Relaxed structures from a DFT study of TiHCpCl2 adsorbed on Al-terminated γ-TiAl(110)

They can include metastable forms and reference structures, such as a clean host or a free molecule. Learned potentials proposed many of the starting structures, and made any amorphous part.

A slab (Al48C5Cl2H6Ti37, net moment 0.6 μB), relaxed in rev-vdW-DF2 with the first 48 atoms held:
98
Lattice="12.1905 0 0 -4.0635 11.2331 0 0 0 27.5" pbc="T T F"
Al 0 1.404 6
Al 4.064 1.404 6
Al 8.127 1.404 6
Al 0 4.212 6
Al 4.064 4.212 6
Al 8.127 4.212 6
Al 0 7.021 6
Al 4.064 7.021 6
Al 8.127 7.021 6
Al 0 9.829 6
Al 4.064 9.829 6
Al 8.127 9.829 6
Ti 2.032 0 7.404
Ti 6.095 0 7.404
Ti 10.159 0 7.404
Ti 2.032 2.808 7.404
Ti 6.095 2.808 7.404
Ti 10.159 2.808 7.404
Ti -2.032 5.617 7.404
Ti 2.032 5.617 7.404
Ti 6.095 5.617 7.404
Ti -2.032 8.425 7.404
Ti 2.032 8.425 7.404
Ti 6.095 8.425 7.404
Al 0 1.404 8.808
Al 4.064 1.404 8.808
Al 8.127 1.404 8.808
Al 0 4.212 8.808
Al 4.064 4.212 8.808
Al 8.127 4.212 8.808
Al 0 7.021 8.808
Al 4.064 7.021 8.808
Al 8.127 7.021 8.808
Al 0 9.829 8.808
Al 4.064 9.829 8.808
Al 8.127 9.829 8.808
Ti 2.032 0 10.212
Ti 6.095 0 10.212
Ti 10.159 0 10.212
Ti 2.032 2.808 10.212
Ti 6.095 2.808 10.212
Ti 10.159 2.808 10.212
Ti -2.032 5.617 10.212
Ti 2.032 5.617 10.212
Ti 6.095 5.617 10.212
Ti -2.032 8.425 10.212
Ti 2.032 8.425 10.212
Ti 6.095 8.425 10.212
Al -0.013 1.426 11.624
Al 4.077 1.377 11.65
Al 8.124 1.399 11.629
Al 0.004 4.224 11.64
Al 4.06 4.191 11.638
Al 8.124 4.212 11.618
Al 0.01 7.044 11.649
Al 4.06 7.009 11.622
Al 8.121 7.013 11.623
Al 4.072 9.831 11.623
Al 8.108 9.826 11.614
Al 0.014 9.838 11.65
Ti 1.911 0.005 13.04
Ti 10.157 0.015 13.015
Ti 10.133 2.825 13.042
Ti -2.035 5.641 13.041
Ti 6.091 5.581 13.019
Ti 6.083 8.404 13.009
Ti 2.027 2.787 13.072
Ti 6.112 2.76 13.056
Ti 2.038 5.632 13.061
Ti -2.104 8.445 13.053
Ti 2.101 8.457 13.103
Ti 2.14 11.194 13.175
Al 8.134 4.238 14.329
Al 4.114 6.978 14.342
Al 8.089 7.017 14.35
Al -0.104 9.843 14.332
Al -0.054 1.421 14.375
Al 4.049 1.369 14.354
Al -0.013 4.229 14.36
Al 4.075 4.184 14.364
Al -0.008 7.064 14.351
Al 8.058 9.826 14.377
Al 8.221 1.421 14.506
H 2.438 9.845 14.483
Al 4.343 9.807 14.561
Ti 1.954 11.151 16.128
H -0.935 9.798 16.607
Cl 7.691 1.696 16.747
H 3.166 1.25 16.817
Cl 3.943 9.663 16.805
C -0.135 10.383 17.064
C 3.928 0.576 17.207
C 0.94 9.866 17.831
H 1.216 8.819 17.919
C 4.988 0.923 18.072
H 5.267 1.934 18.358
C 1.599 10.967 18.447
H 2.486 10.911 19.073

A slab (Al48C5Cl2H6Ti37, net moment 0.7 μB), relaxed in rev-vdW-DF2 with the first 48 atoms held:
98
Lattice="12.1905 0 0 -4.0635 11.2331 0 0 0 27.5" pbc="T T F"
Al 0 1.404 6
Al 4.064 1.404 6
Al 8.127 1.404 6
Al 0 4.212 6
Al 4.064 4.212 6
Al 8.127 4.212 6
Al 0 7.021 6
Al 4.064 7.021 6
Al 8.127 7.021 6
Al 0 9.829 6
Al 4.064 9.829 6
Al 8.127 9.829 6
Ti 2.032 0 7.404
Ti 6.095 0 7.404
Ti 10.159 0 7.404
Ti 2.032 2.808 7.404
Ti 6.095 2.808 7.404
Ti 10.159 2.808 7.404
Ti -2.032 5.617 7.404
Ti 2.032 5.617 7.404
Ti 6.095 5.617 7.404
Ti -2.032 8.425 7.404
Ti 2.032 8.425 7.404
Ti 6.095 8.425 7.404
Al 0 1.404 8.808
Al 4.064 1.404 8.808
Al 8.127 1.404 8.808
Al 0 4.212 8.808
Al 4.064 4.212 8.808
Al 8.127 4.212 8.808
Al 0 7.021 8.808
Al 4.064 7.021 8.808
Al 8.127 7.021 8.808
Al 0 9.829 8.808
Al 4.064 9.829 8.808
Al 8.127 9.829 8.808
Ti 2.032 0 10.212
Ti 6.095 0 10.212
Ti 10.159 0 10.212
Ti 2.032 2.808 10.212
Ti 6.095 2.808 10.212
Ti 10.159 2.808 10.212
Ti -2.032 5.617 10.212
Ti 2.032 5.617 10.212
Ti 6.095 5.617 10.212
Ti -2.032 8.425 10.212
Ti 2.032 8.425 10.212
Ti 6.095 8.425 10.212
Al -0.006 1.376 11.632
Al 4.078 1.434 11.646
Al 8.119 1.421 11.637
Al -0.008 4.207 11.616
Al 8.135 4.209 11.646
Al -0.001 7.026 11.616
Al 4.059 7.009 11.628
Al 8.132 7.027 11.629
Al 0.009 9.846 11.617
Al 4.057 9.825 11.622
Al 8.124 9.831 11.645
Al 4.064 4.206 11.659
Ti 6.105 0.049 13.035
Ti 1.954 2.786 13.038
Ti 10.199 2.779 13.026
Ti -2.007 5.63 13.027
Ti 1.978 5.605 13.029
Ti 2.012 8.429 13.008
Ti -1.995 8.451 13.025
Ti 2.09 0.023 13.073
Ti 6.123 2.857 13.149
Ti 6.117 5.61 13.058
Ti 6.078 8.402 13.056
Ti 6.027 11.225 13.071
Al 0.002 7.027 14.345
Al 3.997 7 14.315
Al 8.192 7.046 14.324
Al 0.032 9.832 14.342
Al 4.033 9.795 14.343
Al 8.13 9.833 14.347
Al -0.018 1.368 14.379
Al -0.018 4.204 14.367
Al 3.911 4.209 14.395
Al 8.333 4.214 14.428
Al 4.027 1.442 14.522
Al 8.177 1.41 14.533
H 6.362 4.199 14.503
Ti 6.107 3.04 16.124
H 6.08 6.103 16.138
Cl 4.404 1.29 16.787
Cl 7.785 1.251 16.79
C 6.1 5.29 16.859
H 8.299 4.987 17.203
H 3.924 4.928 17.27
C 4.965 4.66 17.437
C 7.272 4.682 17.392
C 6.851 3.699 18.33
C 5.442 3.686 18.359
H 7.504 3.05 18.905
H 4.826 3.023 18.958

A slab (Al48C5Cl2H6Ti37), relaxed in rev-vdW-DF2 with the first 48 atoms held:
98
Lattice="12.1905 0 0 -4.0635 11.2331 0 0 0 27.5" pbc="T T F"
Al 0 1.404 6
Al 4.064 1.404 6
Al 8.127 1.404 6
Al 0 4.212 6
Al 4.064 4.212 6
Al 8.127 4.212 6
Al 0 7.021 6
Al 4.064 7.021 6
Al 8.127 7.021 6
Al 0 9.829 6
Al 4.064 9.829 6
Al 8.127 9.829 6
Ti 2.032 0 7.404
Ti 6.095 0 7.404
Ti 10.159 0 7.404
Ti 2.032 2.808 7.404
Ti 6.095 2.808 7.404
Ti 10.159 2.808 7.404
Ti -2.032 5.617 7.404
Ti 2.032 5.617 7.404
Ti 6.095 5.617 7.404
Ti -2.032 8.425 7.404
Ti 2.032 8.425 7.404
Ti 6.095 8.425 7.404
Al 0 1.404 8.808
Al 4.064 1.404 8.808
Al 8.127 1.404 8.808
Al 0 4.212 8.808
Al 4.064 4.212 8.808
Al 8.127 4.212 8.808
Al 0 7.021 8.808
Al 4.064 7.021 8.808
Al 8.127 7.021 8.808
Al 0 9.829 8.808
Al 4.064 9.829 8.808
Al 8.127 9.829 8.808
Ti 2.032 0 10.212
Ti 6.095 0 10.212
Ti 10.159 0 10.212
Ti 2.032 2.808 10.212
Ti 6.095 2.808 10.212
Ti 10.159 2.808 10.212
Ti -2.032 5.617 10.212
Ti 2.032 5.617 10.212
Ti 6.095 5.617 10.212
Ti -2.032 8.425 10.212
Ti 2.032 8.425 10.212
Ti 6.095 8.425 10.212
Al -0.004 1.396 11.613
Al 4.065 1.392 11.648
Al 8.132 1.407 11.622
Al 0.001 4.216 11.622
Al 4.062 4.202 11.633
Al 8.127 4.223 11.625
Al 0.004 7.029 11.628
Al 4.063 7.017 11.639
Al 0.002 9.849 11.644
Al 4.074 9.815 11.633
Al 8.11 9.801 11.646
Al 8.118 7.026 11.653
Ti 2.002 2.782 13.03
Ti 6.113 2.805 13.05
Ti 10.177 2.816 13
Ti -2.007 5.641 13.047
Ti 2.019 5.61 13.033
Ti 2.01 8.444 13.033
Ti 6.086 11.21 13.002
Ti 6.075 5.615 13.076
Ti -1.988 8.441 13.062
Ti 6.058 8.379 13.128
Ti -2.109 11.205 13.088
Ti 2.108 11.226 13.077
Al -0.039 1.417 14.336
Al 4.06 1.384 14.349
Al -0.003 4.216 14.347
Al 4.019 4.175 14.335
Al 8.181 4.21 14.311
Al 8.176 1.424 14.35
Al 0.03 7.031 14.383
Al 3.986 6.983 14.438
Al 8.154 7.017 14.395
Al 0.021 9.854 14.385
Al 4.083 9.835 14.549
Al 8.111 9.8 14.529
H 4.297 7.323 16.078
Ti 5.962 7.973 16.186
H 6.266 4.932 16.343
Cl 7.56 10.061 16.707
H 8.545 6.294 16.939
Cl 4.281 9.771 16.852
C 6.35 5.788 17.009
C 7.538 6.535 17.277
H 4.278 5.975 17.823
C 5.3 6.34 17.783
C 7.208 7.533 18.229
C 5.829 7.435 18.519
H 7.894 8.264 18.643
H 5.268 8.088 19.183

A slab (Al48C5Cl2H6Ti37, net moment 0.7 μB), relaxed in rev-vdW-DF2 with the first 48 atoms held:
98
Lattice="12.1905 0 0 -4.0635 11.2331 0 0 0 27.5" pbc="T T F"
Al 0 1.404 6
Al 4.064 1.404 6
Al 8.127 1.404 6
Al 0 4.212 6
Al 4.064 4.212 6
Al 8.127 4.212 6
Al 0 7.021 6
Al 4.064 7.021 6
Al 8.127 7.021 6
Al 0 9.829 6
Al 4.064 9.829 6
Al 8.127 9.829 6
Ti 2.032 0 7.404
Ti 6.095 0 7.404
Ti 10.159 0 7.404
Ti 2.032 2.808 7.404
Ti 6.095 2.808 7.404
Ti 10.159 2.808 7.404
Ti -2.032 5.617 7.404
Ti 2.032 5.617 7.404
Ti 6.095 5.617 7.404
Ti -2.032 8.425 7.404
Ti 2.032 8.425 7.404
Ti 6.095 8.425 7.404
Al 0 1.404 8.808
Al 4.064 1.404 8.808
Al 8.127 1.404 8.808
Al 0 4.212 8.808
Al 4.064 4.212 8.808
Al 8.127 4.212 8.808
Al 0 7.021 8.808
Al 4.064 7.021 8.808
Al 8.127 7.021 8.808
Al 0 9.829 8.808
Al 4.064 9.829 8.808
Al 8.127 9.829 8.808
Ti 2.032 0 10.212
Ti 6.095 0 10.212
Ti 10.159 0 10.212
Ti 2.032 2.808 10.212
Ti 6.095 2.808 10.212
Ti 10.159 2.808 10.212
Ti -2.032 5.617 10.212
Ti 2.032 5.617 10.212
Ti 6.095 5.617 10.212
Ti -2.032 8.425 10.212
Ti 2.032 8.425 10.212
Ti 6.095 8.425 10.212
Al 0.001 1.432 11.632
Al 4.072 1.382 11.643
Al 8.115 1.381 11.64
Al 0.004 4.212 11.645
Al 4.068 4.211 11.624
Al 8.12 4.199 11.617
Al -0.003 7.02 11.63
Al 4.067 7.026 11.625
Al 8.127 7.016 11.617
Al 8.126 9.834 11.616
Al -0.002 9.834 11.654
Al 4.068 9.834 11.651
Ti 1.968 0.024 13.029
Ti 10.21 0.026 13.034
Ti 6.092 2.759 13.036
Ti 6.113 5.604 13.007
Ti 10.129 5.602 13.027
Ti -2.07 8.422 13.03
Ti 6.13 8.426 13.026
Ti 2.091 2.807 13.076
Ti 10.104 2.796 13.068
Ti 2.043 5.637 13.056
Ti 2.03 8.431 13.057
Ti 2.034 11.186 13.146
Al -0.004 4.213 14.35
Al 4.094 4.237 14.342
Al 8.101 4.217 14.34
Al -0.057 7.014 14.32
Al 4.132 7.023 14.319
Al 8.117 7.015 14.344
Al 0 1.438 14.38
Al -0.16 9.833 14.4
Al 4.256 9.829 14.423
Al 8.126 9.836 14.366
Al 4.02 1.381 14.521
Al 8.172 1.385 14.531
H 2.267 9.845 14.502
H 2.039 7.939 16.138
Ti 2.019 11.003 16.123
Cl 7.791 1.529 16.793
Cl 4.409 1.552 16.78
C 2.019 8.754 16.858
H -0.179 9.067 17.196
H 4.197 9.108 17.271
C 0.849 9.363 17.393
C 3.157 9.383 17.433
C 1.273 10.344 18.331
C 2.683 10.359 18.354
H 0.621 10.994 18.907
H 3.301 11.022 18.951

A slab (Al48C5Cl2H6Ti37), relaxed in rev-vdW-DF2 with the first 48 atoms held:
98
Lattice="12.1905 0 0 -4.0635 11.2331 0 0 0 27.5" pbc="T T F"
Al 0 1.404 6
Al 4.064 1.404 6
Al 8.127 1.404 6
Al 0 4.212 6
Al 4.064 4.212 6
Al 8.127 4.212 6
Al 0 7.021 6
Al 4.064 7.021 6
Al 8.127 7.021 6
Al 0 9.829 6
Al 4.064 9.829 6
Al 8.127 9.829 6
Ti 2.032 0 7.404
Ti 6.095 0 7.404
Ti 10.159 0 7.404
Ti 2.032 2.808 7.404
Ti 6.095 2.808 7.404
Ti 10.159 2.808 7.404
Ti -2.032 5.617 7.404
Ti 2.032 5.617 7.404
Ti 6.095 5.617 7.404
Ti -2.032 8.425 7.404
Ti 2.032 8.425 7.404
Ti 6.095 8.425 7.404
Al 0 1.404 8.808
Al 4.064 1.404 8.808
Al 8.127 1.404 8.808
Al 0 4.212 8.808
Al 4.064 4.212 8.808
Al 8.127 4.212 8.808
Al 0 7.021 8.808
Al 4.064 7.021 8.808
Al 8.127 7.021 8.808
Al 0 9.829 8.808
Al 4.064 9.829 8.808
Al 8.127 9.829 8.808
Ti 2.032 0 10.212
Ti 6.095 0 10.212
Ti 10.159 0 10.212
Ti 2.032 2.808 10.212
Ti 6.095 2.808 10.212
Ti 10.159 2.808 10.212
Ti -2.032 5.617 10.212
Ti 2.032 5.617 10.212
Ti 6.095 5.617 10.212
Ti -2.032 8.425 10.212
Ti 2.032 8.425 10.212
Ti 6.095 8.425 10.212
Al -0.013 1.4 11.618
Al 4.074 1.415 11.63
Al 8.123 1.408 11.633
Al -0.017 4.222 11.623
Al 8.135 4.207 11.62
Al 0.003 7.039 11.637
Al 8.126 7.023 11.61
Al 0.015 9.835 11.647
Al 4.057 9.82 11.63
Al 8.123 9.827 11.623
Al 4.075 4.209 11.67
Al 4.071 6.988 11.653
Ti 2.003 0.007 13.043
Ti 1.944 2.803 13.026
Ti 10.144 2.811 13.029
Ti 10.138 5.644 13.029
Ti -2.044 8.445 13.039
Ti 6.091 8.397 13.002
Ti 6.094 11.222 13.011
Ti 6.119 0.018 13.057
Ti 6.166 2.837 13.139
Ti 1.962 5.625 13.057
Ti 6.169 5.569 13.081
Ti 2.084 8.401 13.103
Al 4.036 1.4 14.285
Al 8.136 7.056 14.333
Al -0.039 1.399 14.356
Al 8.184 1.389 14.373
Al -0.056 4.221 14.375
Al 3.893 4.171 14.387
Al -0.023 7.041 14.373
Al 0.007 9.839 14.357
Al 4.096 9.832 14.355
Al 8.098 9.824 14.352
H 6.442 4.258 14.513
Al 4.126 6.96 14.501
Al 8.353 4.237 14.565
Ti 5.584 4.732 16.403
H 2.948 3.035 16.639
Cl 8.033 4.702 16.83
Cl 4.974 7.049 16.773
H 5.316 1.713 16.896
C 3.82 3.37 17.198
C 5.036 2.642 17.389
C 3.88 4.518 18.03
H 3.119 5.29 18.093
C 5.814 3.335 18.344
H 6.801 3.041 18.687
C 5.119 4.509 18.725
H 5.476 5.275 19.408

A slab (Al48C5Cl2H6Ti37, net moment 0.7 μB), relaxed in rev-vdW-DF2 with the first 48 atoms held:
98
Lattice="12.1905 0 0 -4.0635 11.2331 0 0 0 27.5" pbc="T T F"
Al 0 1.404 6
Al 4.064 1.404 6
Al 8.127 1.404 6
Al 0 4.212 6
Al 4.064 4.212 6
Al 8.127 4.212 6
Al 0 7.021 6
Al 4.064 7.021 6
Al 8.127 7.021 6
Al 0 9.829 6
Al 4.064 9.829 6
Al 8.127 9.829 6
Ti 2.032 0 7.404
Ti 6.095 0 7.404
Ti 10.159 0 7.404
Ti 2.032 2.808 7.404
Ti 6.095 2.808 7.404
Ti 10.159 2.808 7.404
Ti -2.032 5.617 7.404
Ti 2.032 5.617 7.404
Ti 6.095 5.617 7.404
Ti -2.032 8.425 7.404
Ti 2.032 8.425 7.404
Ti 6.095 8.425 7.404
Al 0 1.404 8.808
Al 4.064 1.404 8.808
Al 8.127 1.404 8.808
Al 0 4.212 8.808
Al 4.064 4.212 8.808
Al 8.127 4.212 8.808
Al 0 7.021 8.808
Al 4.064 7.021 8.808
Al 8.127 7.021 8.808
Al 0 9.829 8.808
Al 4.064 9.829 8.808
Al 8.127 9.829 8.808
Ti 2.032 0 10.212
Ti 6.095 0 10.212
Ti 10.159 0 10.212
Ti 2.032 2.808 10.212
Ti 6.095 2.808 10.212
Ti 10.159 2.808 10.212
Ti -2.032 5.617 10.212
Ti 2.032 5.617 10.212
Ti 6.095 5.617 10.212
Ti -2.032 8.425 10.212
Ti 2.032 8.425 10.212
Ti 6.095 8.425 10.212
Al -0.008 1.386 11.624
Al 4.059 1.408 11.64
Al 8.138 1.428 11.632
Al -0.006 4.216 11.628
Al 4.046 4.191 11.627
Al 0.01 7.021 11.623
Al 4.043 7.022 11.615
Al 0.002 9.841 11.623
Al 4.061 9.842 11.621
Al 8.128 9.801 11.648
Al 8.149 4.244 11.651
Al 8.14 7.012 11.652
Ti 6.122 0.041 13.028
Ti 1.972 2.785 13.049
Ti 10.184 2.844 13.048
Ti 2.023 5.598 13.014
Ti 5.972 5.612 13.043
Ti 2.025 8.451 13.009
Ti 6.077 11.224 13.039
Ti 6.113 2.85 13.069
Ti -1.958 8.393 13.104
Ti 6.014 8.404 13.052
Ti -2.04 11.201 13.054
Ti -1.917 5.662 13.175
Al -0.006 1.351 14.342
Al 4.056 1.416 14.346
Al 8.022 7.01 14.335
Al 8.102 9.777 14.347
Al 0.06 9.879 14.338
Al 8.148 1.435 14.365
Al 4.001 4.192 14.37
Al 8.131 4.253 14.356
Al 3.99 7.02 14.378
Al 4.036 9.84 14.358
Al 0.081 4.194 14.515
H -1.617 7.011 14.49
Al 0.289 7.047 14.563
Ti 10.076 5.745 16.131
H 7.159 7.043 16.565
Cl -0.476 3.931 16.751
Cl -0.088 7.19 16.807
H 7.274 4.37 16.878
C 7.982 6.5 17.034
C 8.014 5.082 17.243
C 9.044 7.077 17.779
H -2.896 8.134 17.82
C 9.077 4.802 18.128
C 9.723 6.022 18.449
H 9.38 3.813 18.462
H -1.585 6.126 19.074
